Relaxed crystal structures

Sc4TaN5 (I4/m), relaxed in r2SCAN:
{"group": "I4/m", "cell": {"a": 7.046, "c": 4.45}, "sites": [["Ta", "2a", 0, 0, 0], ["Sc", "8h", 0.2001, 0.4023, 0], ["N", "2b", 0, 0, 0.5], ["N", "8h", 0.2922, 0.0978, 0]]}

ScTi2N2 (R-3m), relaxed in r2SCAN:
{"group": "R-3m", "cell": {"a": 3.065, "c": 22.089}, "sites": [["Sc", "3a", 0, 0, 0], ["Ti", "6c", 0, 0, 0.2218], ["N", "6c", 0, 0, 0.3951]]}

Y3Zr2N4 (C2/m), relaxed in r2SCAN:
{"group": "I2/m", "cell": {"a": 7.517, "b": 4.731, "c": 7.695, "beta": 91.25}, "sites": [["Y", "2a", 0, 0, 0], ["Y", "4i", 0.1914, 0, 0.392], ["Zr", "4i", 0.3864, 0, 0.8186], ["N", "4i", 0.3096, 0, 0.0898], ["N", "4i", 0.1099, 0, 0.6996]]}
